Relaxed structures: Pm-3m CoGa(110) on F-43m NbFeSb(110)

6 cells of CoGa(110) on 3 of NbFeSb(110), with [1-1-2] along [1-1-2]; the film is strained by +4.2% and +4.2% in the plane and −3.1% along its normal. The learned potential PET-MAD placed the film on the substrate, for up to three pairs of terminations. DFT then relaxed up to 6 Å on each side of the interface, with the rest of the substrate held and the rest of the film rigid, and the same atoms of each slab alone.

The interface (36 Co, 33 Fe, 36 Ga, 33 Nb and 33 Sb atoms), relaxed in r2SCAN+rVV10:
171
Lattice="4.1792 5.9102 0 -8.3583 5.9102 0 0 0 46.08" pbc="T T F"
Sb -4.182 3.039 6.508
Sb -0.003 3.039 6.508
Sb -4.182 8.949 6.508
Nb -0.002 0.054 6.8
Nb -4.181 5.965 6.8
Nb -0.002 5.965 6.8
Fe -2.087 1.48 6.862
Fe -6.266 7.39 6.862
Fe -2.087 7.39 6.862
Nb -2.089 2.962 8.702
Nb 2.09 2.962 8.702
Nb -2.089 8.872 8.702
Fe -4.179 4.489 8.768
Fe 0 4.489 8.768
Sb -6.269 5.913 8.838
Sb -2.09 5.913 8.838
Sb 2.09 5.913 8.838
Fe -4.179 10.399 8.768
Sb -4.18 2.97 10.839
Sb -0.001 2.97 10.839
Sb -4.18 8.88 10.839
Nb 0.001 0.015 10.898
Fe -2.09 1.488 10.906
Nb -4.178 5.925 10.898
Nb 0.001 5.925 10.898
Fe -6.269 7.399 10.906
Fe -2.09 7.399 10.906
Nb -2.09 2.955 12.961
Nb 2.09 2.955 12.961
Fe -4.179 4.433 12.961
Fe 0 4.433 12.961
Sb -6.269 5.91 12.961
Sb -2.09 5.91 12.961
Sb 2.09 5.91 12.961
Nb -2.09 8.865 12.961
Fe -4.179 10.343 12.961
Nb 0 0 15.051
Fe -2.09 1.478 15.051
Sb -4.179 2.955 15.051
Sb 0 2.955 15.051
Nb -4.179 5.91 15.051
Nb 0 5.91 15.051
Fe -6.269 7.388 15.051
Fe -2.09 7.388 15.051
Sb -4.179 8.865 15.051
Nb -2.09 2.955 17.141
Nb 2.09 2.955 17.141
Fe -4.179 4.433 17.141
Fe 0 4.433 17.141
Sb -6.269 5.91 17.141
Sb -2.09 5.91 17.141
Sb 2.09 5.91 17.141
Nb -2.09 8.865 17.141
Fe -4.179 10.343 17.141
Nb 0 0 19.23
Fe -2.09 1.478 19.23
Sb -4.179 2.955 19.23
Sb 0 2.955 19.23
Nb -4.179 5.91 19.23
Nb 0 5.91 19.23
Fe -6.269 7.388 19.23
Fe -2.09 7.388 19.23
Sb -4.179 8.865 19.23
Nb -2.09 2.955 21.32
Nb 2.09 2.955 21.32
Fe -4.179 4.433 21.32
Fe 0 4.433 21.32
Sb -6.269 5.91 21.32
Sb -2.09 5.91 21.32
Sb 2.09 5.91 21.32
Nb -2.09 8.865 21.32
Fe -4.179 10.343 21.32
Sb -0.013 2.949 23.409
Nb -4.195 5.904 23.396
Nb 0.017 5.907 23.408
Nb 4.171 5.905 23.417
Fe -6.271 7.384 23.415
Fe -2.092 7.387 23.398
Fe 2.08 7.38 23.447
Sb -4.18 8.861 23.392
Sb 0.003 8.857 23.395
Sb -2.101 5.893 25.441
Nb -2.119 2.948 25.528
Nb 2.092 2.963 25.471
Fe -4.19 4.403 25.495
Fe -0.018 4.443 25.487
Sb -6.286 5.914 25.513
Nb -2.079 8.863 25.464
Fe -4.188 10.357 25.456
Sb 2.09 5.917 25.572
Sb 0.025 3.012 27.526
Nb -4.15 5.925 27.532
Fe -2.147 7.307 27.533
Sb -4.167 8.867 27.459
Nb -0.096 5.909 27.587
Fe -6.242 7.394 27.602
Sb -0.056 8.863 27.611
Nb -8.319 5.948 27.682
Fe 2.069 7.378 27.736
Ga -2.114 5.921 29.603
Ga 2.01 2.954 29.677
Co -0.061 4.449 29.693
Co -4.282 7.354 29.693
Co -2.907 3.522 29.759
Co 2.746 5.444 29.78
Co -6.99 6.37 29.823
Co -1.415 8.384 29.825
Ga -3.503 9.938 29.794
Ga -0.831 1.919 29.86
Ga -5.029 4.911 29.858
Ga 0.767 6.92 29.878
Co 0.625 2.475 31.714
Ga -1.453 3.97 31.677
Ga 1.313 4.917 31.699
Co -3.498 5.453 31.695
Ga 4.106 5.929 31.737
Co -0.752 6.387 31.707
Ga -5.608 6.941 31.719
Ga -2.863 7.883 31.663
Ga -0.054 8.886 31.725
Co -4.968 9.396 31.69
Co 2.017 7.435 31.837
Co -2.166 10.345 31.791
Ga -0.74 2.003 33.685
Ga 2.025 2.977 33.656
Co -2.85 3.481 33.665
Co -0.069 4.452 33.657
Ga -4.919 4.952 33.658
Co 2.709 5.436 33.666
Ga -2.15 5.931 33.656
Co -7.018 6.422 33.661
Ga 0.603 6.908 33.68
Co -4.231 7.413 33.652
Co -1.472 8.388 33.653
Ga -3.573 9.861 33.668
Co 0.63 2.485 35.6
Ga -1.459 3.962 35.614
Ga 1.328 4.947 35.614
Co -3.549 5.44 35.6
Ga 4.114 5.932 35.614
Co -0.763 6.425 35.6
Ga -5.638 6.917 35.614
Co 2.023 7.41 35.6
Ga -2.852 7.902 35.614
Ga -0.065 8.887 35.614
Co -4.942 9.38 35.6
Co -2.156 10.365 35.6
Co -2.852 3.469 37.517
Co -0.066 4.454 37.517
Co 2.72 5.439 37.517
Co -7.031 6.424 37.517
Co -4.245 7.409 37.517
Co -1.459 8.394 37.517
Ga -0.762 1.991 37.551
Ga 2.024 2.976 37.551
Ga -4.941 4.946 37.551
Ga -2.155 5.931 37.551
Ga 0.631 6.916 37.551
Ga -3.548 9.871 37.551
Co 0.63 2.484 39.389
Co -3.549 5.439 39.389
Co -0.763 6.424 39.389
Co 2.023 7.409 39.389
Co -4.942 9.379 39.389
Co -2.156 10.364 39.389
Ga -1.459 3.96 39.613
Ga 1.327 4.945 39.613
Ga 4.113 5.93 39.613
Ga -5.638 6.915 39.613
Ga -2.852 7.9 39.613
Ga -0.066 8.885 39.613

The strained slab of Pm-3m CoGa(110) alone (36 Co and 36 Ga atoms), relaxed in r2SCAN+rVV10:
72
Lattice="4.1792 5.9102 0 -8.3583 5.9102 0 0 0 23.04" pbc="T T F"
Ga -0.784 2.005 6.505
Ga 2.002 2.99 6.505
Ga -4.963 4.96 6.505
Ga -2.177 5.945 6.505
Ga 0.609 6.93 6.505
Ga -3.57 9.885 6.505
Co -2.874 3.482 6.75
Co -0.088 4.467 6.75
Co 2.699 5.452 6.75
Co -7.053 6.438 6.75
Co -4.267 7.423 6.75
Co -1.481 8.408 6.75
Co 0.609 2.497 8.618
Ga -1.481 3.975 8.592
Ga 1.306 4.96 8.592
Co -3.57 5.452 8.618
Ga 4.092 5.945 8.592
Co -0.784 6.437 8.618
Ga -5.66 6.93 8.592
Co 2.002 7.422 8.618
Ga -2.874 7.915 8.592
Ga -0.088 8.9 8.592
Co -4.963 9.392 8.618
Co -2.177 10.377 8.618
Ga -0.784 2.005 10.534
Ga 2.002 2.99 10.534
Co -2.874 3.483 10.547
Co -0.088 4.468 10.547
Ga -4.964 4.96 10.534
Co 2.698 5.453 10.547
Ga -2.178 5.945 10.534
Co -7.053 6.438 10.547
Ga 0.609 6.93 10.534
Co -4.267 7.423 10.547
Co -1.481 8.408 10.547
Ga -3.571 9.886 10.534
Co 0.608 2.498 12.48
Ga -1.481 3.975 12.493
Ga 1.305 4.961 12.493
Co -3.571 5.453 12.48
Ga 4.091 5.946 12.493
Co -0.785 6.438 12.48
Ga -5.66 6.931 12.493
Co 2.001 7.423 12.48
Ga -2.874 7.916 12.493
Ga -0.088 8.901 12.493
Co -4.964 9.393 12.48
Co -2.178 10.378 12.48
Ga -0.784 2.004 14.43
Ga 2.002 2.989 14.43
Co -2.874 3.482 14.397
Co -0.088 4.467 14.397
Ga -4.964 4.959 14.43
Co 2.698 5.452 14.397
Ga -2.178 5.944 14.43
Co -7.053 6.437 14.397
Ga 0.609 6.929 14.43
Co -4.267 7.422 14.397
Co -1.481 8.407 14.397
Ga -3.571 9.884 14.43
Co 0.608 2.497 16.269
Co -3.571 5.452 16.269
Co -0.785 6.437 16.269
Co 2.001 7.422 16.269
Co -4.965 9.392 16.269
Co -2.178 10.377 16.269
Ga -1.482 3.973 16.493
Ga 1.305 4.958 16.493
Ga 4.091 5.943 16.493
Ga -5.661 6.928 16.493
Ga -2.875 7.913 16.493
Ga -0.088 8.898 16.493
